Relaxed structures: P-421c Pd4S(100) on R3m MoS2(0001)

3 cells of Pd4S(100) on 10 of MoS2(0001), with [001] along [10-10]; the film is strained by +3.1% and −1.7% in the plane and −0.5% along its normal. The learned potential PET-MAD placed the film on the substrate, for up to three pairs of terminations. DFT then relaxed up to 6 Å on each side of the interface, with the rest of the substrate held and the rest of the film rigid, and the same atoms of each slab alone.

The interface (40 Mo, 60 Pd and 95 S atoms), relaxed in r2SCAN+rVV10:
195
Lattice="0 5.5037 0 -15.8878 0 0 0 0 50.4" pbc="T T F"
S -14.301 0.926 7.592
S -11.123 0.926 7.592
S -7.946 0.926 7.592
S -4.768 0.926 7.592
S -1.591 0.926 7.592
S -12.712 3.678 7.592
S -9.535 3.678 7.592
S -6.357 3.678 7.592
S -3.18 3.678 7.592
S -0.002 3.678 7.592
Mo -12.713 0.008 9.147
Mo -9.535 0.008 9.147
Mo -6.358 0.008 9.147
Mo -3.18 0.008 9.147
Mo -0.003 0.008 9.147
Mo -14.302 2.76 9.147
Mo -11.124 2.76 9.147
Mo -7.946 2.76 9.147
Mo -4.769 2.76 9.147
Mo -1.591 2.76 9.147
S -14.301 0.927 10.701
S -11.123 0.927 10.701
S -7.946 0.927 10.701
S -4.768 0.927 10.701
S -1.591 0.927 10.701
S -12.712 3.679 10.701
S -9.535 3.679 10.701
S -6.357 3.679 10.701
S -3.179 3.679 10.701
S -0.002 3.679 10.701
S -12.71 0 13.736
S -9.533 0 13.736
S -6.355 0 13.736
S -3.178 0 13.736
S 0 0 13.736
S -14.299 2.752 13.736
S -11.121 2.752 13.736
S -7.944 2.752 13.736
S -4.766 2.752 13.736
S -1.589 2.752 13.736
Mo -12.71 1.835 15.29
Mo -9.533 1.835 15.29
Mo -6.355 1.835 15.29
Mo -3.178 1.835 15.29
Mo 0 1.835 15.29
Mo -14.299 4.586 15.29
Mo -11.121 4.586 15.29
Mo -7.944 4.586 15.29
Mo -4.766 4.586 15.29
Mo -1.589 4.586 15.29
S -12.71 0 16.845
S -9.533 0 16.845
S -6.355 0 16.845
S -3.178 0 16.845
S 0 0 16.845
S -14.299 2.752 16.845
S -11.121 2.752 16.845
S -7.944 2.752 16.845
S -4.766 2.752 16.845
S -1.589 2.752 16.845
S -12.71 1.835 19.938
S -9.533 1.835 19.938
S -6.355 1.835 19.938
S -3.178 1.835 19.938
S 0 1.835 19.938
S -14.299 4.586 19.938
S -11.121 4.586 19.938
S -7.944 4.586 19.938
S -4.766 4.586 19.938
S -1.589 4.586 19.938
Mo -14.299 0.917 21.492
Mo -11.121 0.917 21.492
Mo -7.944 0.917 21.492
Mo -4.766 0.917 21.492
Mo -1.589 0.917 21.492
Mo -12.71 3.669 21.492
Mo -9.533 3.669 21.492
Mo -6.355 3.669 21.492
Mo -3.178 3.669 21.492
Mo 0 3.669 21.492
S -12.71 1.835 23.048
S -9.533 1.835 23.048
S -6.355 1.835 23.048
S -3.178 1.835 23.048
S 0 1.835 23.048
S -14.299 4.586 23.048
S -11.121 4.586 23.048
S -7.944 4.586 23.048
S -4.766 4.586 23.048
S -1.589 4.586 23.048
S -4.764 0.911 26.025
S -1.567 0.897 26.024
S -15.846 3.66 26.037
S -3.168 3.661 26.01
S -14.251 0.907 26.084
S -11.108 0.915 26.144
S -7.953 0.919 26.101
S -12.676 3.676 26.124
S -9.524 3.673 26.123
S -6.359 3.665 26.06
Mo -14.302 2.741 27.631
Mo -4.746 2.744 27.578
Mo -1.571 2.752 27.557
Mo -15.872 5.489 27.592
Mo -6.316 5.496 27.606
Mo -3.175 5.493 27.568
Mo -12.702 0.004 27.685
Mo -11.095 2.749 27.685
Mo -7.912 2.765 27.65
Mo -9.521 5.497 27.685
S -1.59 0.918 29.108
S -3.144 3.643 29.116
S -14.36 0.932 29.211
S -7.877 0.91 29.161
S -4.736 0.937 29.165
S -12.728 3.633 29.211
S -6.266 3.679 29.213
S -0.03 3.673 29.188
S -11.086 0.947 29.296
S -9.498 3.674 29.259
Pd -12.672 0.592 31.187
Pd -2.056 0.557 31.341
Pd -7.441 0.57 31.395
Pd -2.829 3.233 31.43
Pd -13.339 3.34 31.435
Pd -8.203 3.259 31.404
Pd -0.175 4.018 31.533
Pd -4.822 1.284 31.604
Pd -5.566 3.957 31.568
Pd -10.158 1.344 31.816
Pd -15.33 1.42 31.771
Pd -10.801 4.04 31.782
S -3.673 5.046 32.604
S -8.976 5.053 32.707
S -14.211 5.161 32.665
Pd -12.263 1.989 33.528
Pd -1.613 2.025 33.515
Pd -6.882 2.069 33.498
Pd -6.93 4.831 33.908
Pd -1.633 4.789 33.883
Pd -14.799 3.356 34.04
Pd -12.253 4.792 33.967
Pd -4.18 3.306 34.064
Pd -9.432 3.28 34.154
Pd -4.449 0.656 34.41
Pd -15.075 0.701 34.494
Pd -9.757 0.653 34.503
S -11.437 2.973 35.365
S -6.12 2.996 35.381
S -0.827 2.995 35.368
Pd -12.793 1.086 36.114
Pd -7.49 1.093 36.092
Pd -2.2 1.082 36.095
Pd -13.289 3.799 36.456
Pd -7.993 3.799 36.456
Pd -2.697 3.799 36.456
Pd -10.645 4.803 36.65
Pd -5.349 4.803 36.65
Pd -0.053 4.803 36.65
Pd -15.496 2.052 37.074
Pd -10.201 2.052 37.074
Pd -4.905 2.052 37.074
S -14.101 0.146 37.723
S -8.805 0.146 37.723
S -3.509 0.146 37.723
Pd -12.458 2.348 38.612
Pd -7.162 2.348 38.612
Pd -1.866 2.348 38.612
Pd -12.198 5.179 38.993
Pd -6.902 5.179 38.993
Pd -1.607 5.179 38.993
Pd -14.911 3.802 39.185
Pd -9.615 3.802 39.185
Pd -4.319 3.802 39.185
Pd -14.904 1.07 39.6
Pd -9.609 1.07 39.6
Pd -4.313 1.07 39.6
S -11.585 3.395 40.453
S -6.289 3.395 40.453
S -0.993 3.395 40.453
Pd -12.726 1.577 41.359
Pd -7.43 1.577 41.359
Pd -2.134 1.577 41.359
Pd -13.39 4.353 41.541
Pd -8.094 4.353 41.541
Pd -2.798 4.353 41.541
Pd -10.736 5.156 41.732
Pd -5.44 5.156 41.732
Pd -0.144 5.156 41.732
Pd -15.364 2.387 41.875
Pd -10.068 2.387 41.875
Pd -4.772 2.387 41.875
S -14.231 0.6 42.845
S -8.935 0.6 42.845
S -3.639 0.6 42.845

The strained slab of P-421c Pd4S(100) alone (60 Pd and 15 S atoms), relaxed in r2SCAN+rVV10:
75
Lattice="0 5.5037 0 -15.8878 0 0 0 0 25.6" pbc="T T F"
Pd -12.371 0.782 6.908
Pd -7.075 0.785 6.907
Pd -1.776 0.785 6.909
Pd -13.152 3.369 7.326
Pd -7.859 3.37 7.329
Pd -2.563 3.368 7.33
Pd -15.164 1.583 7.551
Pd -9.872 1.585 7.55
Pd -4.576 1.583 7.55
Pd -15.874 4.202 7.727
Pd -10.578 4.205 7.727
Pd -5.283 4.203 7.728
S -13.94 5.306 8.106
S -8.643 5.31 8.106
S -3.348 5.309 8.104
Pd -12.02 1.939 9.29
Pd -6.723 1.938 9.29
Pd -1.426 1.938 9.29
Pd -12.309 4.756 9.776
Pd -7.013 4.755 9.777
Pd -1.716 4.755 9.776
Pd -14.677 2.993 10.016
Pd -9.381 2.995 10.015
Pd -4.085 2.991 10.015
Pd -14.953 0.279 10.113
Pd -9.657 0.28 10.113
Pd -4.361 0.276 10.112
S -11.425 3.048 11.145
S -6.128 3.048 11.145
S -0.833 3.048 11.146
Pd -12.862 1.196 11.862
Pd -7.566 1.196 11.862
Pd -2.271 1.196 11.861
Pd -13.336 3.9 12.257
Pd -8.04 3.9 12.257
Pd -2.744 3.9 12.257
Pd -10.692 4.904 12.45
Pd -5.396 4.904 12.45
Pd -0.1 4.904 12.45
Pd -15.543 2.153 12.874
Pd -10.248 2.153 12.874
Pd -4.952 2.153 12.874
S -14.148 0.247 13.523
S -8.852 0.247 13.523
S -3.556 0.247 13.523
Pd -12.505 2.449 14.412
Pd -7.209 2.449 14.412
Pd -1.913 2.449 14.412
Pd -12.245 5.28 14.794
Pd -6.949 5.28 14.794
Pd -1.654 5.28 14.794
Pd -14.958 3.903 14.985
Pd -9.662 3.903 14.985
Pd -4.366 3.903 14.985
Pd -14.951 1.171 15.4
Pd -9.656 1.171 15.4
Pd -4.36 1.171 15.4
S -11.632 3.496 16.253
S -6.336 3.496 16.253
S -1.04 3.496 16.253
Pd -12.773 1.678 17.16
Pd -7.477 1.678 17.16
Pd -2.181 1.678 17.16
Pd -13.437 4.454 17.341
Pd -8.141 4.454 17.341
Pd -2.845 4.454 17.341
Pd -10.783 5.257 17.532
Pd -5.487 5.257 17.532
Pd -0.191 5.257 17.532
Pd -15.411 2.488 17.675
Pd -10.115 2.488 17.675
Pd -4.819 2.488 17.675
S -14.278 0.701 18.646
S -8.982 0.701 18.646
S -3.686 0.701 18.646

The interface (40 Mo, 60 Pd and 95 S atoms), relaxed in r2SCAN+rVV10:
195
Lattice="0 5.5037 0 -15.8878 0 0 0 0 50.4" pbc="T T F"
S -14.301 0.926 7.499
S -11.123 0.926 7.499
S -7.946 0.926 7.499
S -4.768 0.926 7.499
S -1.591 0.926 7.499
S -12.712 3.678 7.499
S -9.535 3.678 7.499
S -6.357 3.678 7.499
S -3.18 3.678 7.499
S -0.002 3.678 7.499
Mo -12.713 0.008 9.054
Mo -9.535 0.008 9.054
Mo -6.358 0.008 9.054
Mo -3.18 0.008 9.054
Mo -0.003 0.008 9.054
Mo -14.302 2.76 9.054
Mo -11.124 2.76 9.054
Mo -7.946 2.76 9.054
Mo -4.769 2.76 9.054
Mo -1.591 2.76 9.054
S -14.301 0.927 10.608
S -11.123 0.927 10.608
S -7.946 0.927 10.608
S -4.768 0.927 10.608
S -1.591 0.927 10.608
S -12.712 3.679 10.608
S -9.535 3.679 10.608
S -6.357 3.679 10.608
S -3.179 3.679 10.608
S -0.002 3.679 10.608
S -12.71 0 13.643
S -9.533 0 13.643
S -6.355 0 13.643
S -3.178 0 13.643
S 0 0 13.643
S -14.299 2.752 13.643
S -11.121 2.752 13.643
S -7.944 2.752 13.643
S -4.766 2.752 13.643
S -1.589 2.752 13.643
Mo -12.71 1.835 15.197
Mo -9.533 1.835 15.197
Mo -6.355 1.835 15.197
Mo -3.178 1.835 15.197
Mo 0 1.835 15.197
Mo -14.299 4.586 15.197
Mo -11.121 4.586 15.197
Mo -7.944 4.586 15.197
Mo -4.766 4.586 15.197
Mo -1.589 4.586 15.197
S -12.71 0 16.752
S -9.533 0 16.752
S -6.355 0 16.752
S -3.178 0 16.752
S 0 0 16.752
S -14.299 2.752 16.752
S -11.121 2.752 16.752
S -7.944 2.752 16.752
S -4.766 2.752 16.752
S -1.589 2.752 16.752
S -12.71 1.835 19.845
S -9.533 1.835 19.845
S -6.355 1.835 19.845
S -3.178 1.835 19.845
S 0 1.835 19.845
S -14.299 4.586 19.845
S -11.121 4.586 19.845
S -7.944 4.586 19.845
S -4.766 4.586 19.845
S -1.589 4.586 19.845
Mo -14.299 0.917 21.4
Mo -11.121 0.917 21.4
Mo -7.944 0.917 21.4
Mo -4.766 0.917 21.4
Mo -1.589 0.917 21.4
Mo -12.71 3.669 21.4
Mo -9.533 3.669 21.4
Mo -6.355 3.669 21.4
Mo -3.178 3.669 21.4
Mo 0 3.669 21.4
S -12.71 1.835 22.955
S -9.533 1.835 22.955
S -6.355 1.835 22.955
S -3.178 1.835 22.955
S 0 1.835 22.955
S -14.299 4.586 22.955
S -11.121 4.586 22.955
S -7.944 4.586 22.955
S -4.766 4.586 22.955
S -1.589 4.586 22.955
S -4.767 0.916 25.948
S -14.301 0.925 25.97
S -11.114 0.923 25.971
S -7.952 0.938 25.983
S -1.582 0.931 25.966
S -12.713 3.65 25.976
S -6.369 3.646 25.98
S -15.885 3.667 25.992
S -9.524 3.668 26.006
S -3.169 3.661 25.966
Mo -9.534 0.013 27.536
Mo -3.172 0.001 27.503
Mo -0.007 0.006 27.522
Mo -14.299 2.754 27.548
Mo -11.129 2.75 27.54
Mo -4.763 2.75 27.519
Mo -1.588 2.753 27.539
Mo -12.704 5.49 27.505
Mo -6.356 5.487 27.497
Mo -7.936 2.754 27.572
S -14.286 0.882 29.039
S -4.781 0.889 29.023
S -11.142 0.908 29.085
S -7.913 0.891 29.078
S -1.595 0.916 29.093
S -12.706 3.673 29.101
S -9.565 3.707 29.106
S -6.31 3.681 29.132
S -3.178 3.686 29.065
S -0.015 3.702 29.122
S -9.308 1.906 31.546
S -4.031 1.986 31.55
S -14.652 2.031 31.63
Pd -5.451 3.796 31.741
Pd -0.125 3.876 31.682
Pd -10.533 3.84 31.793
Pd -11.21 1.021 32.4
Pd -5.905 1.027 32.442
Pd -0.646 1.046 32.388
Pd -13.887 0.137 32.668
Pd -8.561 0.106 32.709
Pd -3.287 0.12 32.665
Pd -7.93 2.925 32.971
Pd -2.635 2.937 32.987
Pd -13.16 2.963 32.969
S -11.893 4.773 33.739
S -1.309 4.757 33.71
S -6.593 4.753 33.75
Pd -10.485 2.938 34.443
Pd -15.758 2.959 34.388
Pd -5.157 2.963 34.418
Pd -15.394 0.183 34.977
Pd -10.083 0.17 35.002
Pd -4.769 0.179 35.001
Pd -12.716 1.183 35.126
Pd -7.401 1.187 35.135
Pd -2.115 1.193 35.131
Pd -13.161 3.936 35.557
Pd -7.845 3.928 35.556
Pd -2.532 3.94 35.559
S -9.292 2.048 36.284
S -14.597 2.058 36.275
S -3.998 2.058 36.283
Pd -10.73 3.895 37.05
Pd -5.435 3.895 37.05
Pd -0.139 3.895 37.05
Pd -11.17 1.144 37.477
Pd -5.874 1.144 37.477
Pd -0.578 1.144 37.477
Pd -13.822 0.14 37.671
Pd -8.527 0.14 37.671
Pd -3.231 0.14 37.671
Pd -13.378 2.891 38.095
Pd -8.082 2.891 38.095
Pd -2.786 2.891 38.095
S -11.933 4.783 38.753
S -6.637 4.783 38.753
S -1.341 4.783 38.753
Pd -15.443 1.974 39.808
Pd -10.147 1.974 39.808
Pd -4.851 1.974 39.808
Pd -15.171 4.683 39.867
Pd -9.875 4.683 39.867
Pd -4.58 4.683 39.867
Pd -12.802 0.947 40.172
Pd -7.506 0.947 40.172
Pd -2.21 0.947 40.172
Pd -12.447 3.64 40.617
Pd -7.151 3.64 40.617
Pd -1.855 3.64 40.617
S -14.472 1.459 41.821
S -9.176 1.459 41.821
S -3.88 1.459 41.821
Pd -11.088 0.339 42.219
Pd -5.792 0.339 42.219
Pd -0.496 0.339 42.219
Pd -15.644 3.273 42.385
Pd -10.348 3.273 42.385
Pd -5.052 3.273 42.385
Pd -13.619 5.042 42.604
Pd -8.323 5.042 42.604
Pd -3.027 5.042 42.604
Pd -12.84 2.452 42.949
Pd -7.544 2.452 42.949
Pd -2.248 2.452 42.949

The strained slab of P-421c Pd4S(100) alone (60 Pd and 15 S atoms), relaxed in r2SCAN+rVV10:
75
Lattice="0 5.5037 0 -15.8878 0 0 0 0 25.6" pbc="T T F"
S -14.749 2.335 6.989
S -9.454 2.335 6.988
S -4.158 2.335 6.989
Pd -10.632 4.158 7.855
Pd -5.336 4.158 7.856
Pd -0.04 4.157 7.855
Pd -11.278 1.423 8.088
Pd -5.982 1.423 8.088
Pd -0.685 1.423 8.089
Pd -13.953 0.564 8.287
Pd -8.657 0.565 8.286
Pd -3.36 0.564 8.287
Pd -13.341 3.268 8.58
Pd -8.045 3.268 8.58
Pd -2.748 3.268 8.58
S -12.112 5.107 9.334
S -6.817 5.107 9.333
S -1.52 5.107 9.334
Pd -15.633 2.892 10.236
Pd -10.337 2.892 10.236
Pd -5.041 2.891 10.236
Pd -15.424 0.116 10.635
Pd -10.128 0.116 10.634
Pd -4.832 0.115 10.634
Pd -12.733 1.393 10.787
Pd -7.437 1.393 10.787
Pd -2.141 1.393 10.787
Pd -13.061 4.091 11.217
Pd -7.765 4.091 11.217
Pd -2.469 4.091 11.217
S -14.631 1.991 12.045
S -9.335 1.991 12.045
S -4.039 1.99 12.045
Pd -10.757 3.884 12.739
Pd -5.461 3.884 12.739
Pd -0.165 3.884 12.739
Pd -11.196 1.133 13.166
Pd -5.901 1.133 13.166
Pd -0.605 1.133 13.166
Pd -13.848 0.129 13.359
Pd -8.553 0.129 13.359
Pd -3.257 0.129 13.359
Pd -13.404 2.88 13.783
Pd -8.108 2.88 13.783
Pd -2.812 2.88 13.783
S -11.959 4.772 14.441
S -6.663 4.772 14.441
S -1.367 4.772 14.441
Pd -15.469 1.963 15.497
Pd -10.174 1.963 15.497
Pd -4.878 1.963 15.497
Pd -15.197 4.672 15.555
Pd -9.902 4.672 15.555
Pd -4.606 4.672 15.555
Pd -12.828 0.936 15.86
Pd -7.532 0.936 15.86
Pd -2.236 0.936 15.86
Pd -12.473 3.629 16.306
Pd -7.177 3.629 16.306
Pd -1.881 3.629 16.306
S -14.498 1.448 17.509
S -9.202 1.448 17.509
S -3.906 1.448 17.509
Pd -11.114 0.328 17.908
Pd -5.818 0.328 17.908
Pd -0.522 0.328 17.908
Pd -15.67 3.262 18.074
Pd -10.374 3.262 18.074
Pd -5.078 3.262 18.074
Pd -13.645 5.03 18.292
Pd -8.349 5.03 18.292
Pd -3.053 5.03 18.292
Pd -12.866 2.441 18.638
Pd -7.57 2.441 18.638
Pd -2.274 2.441 18.638
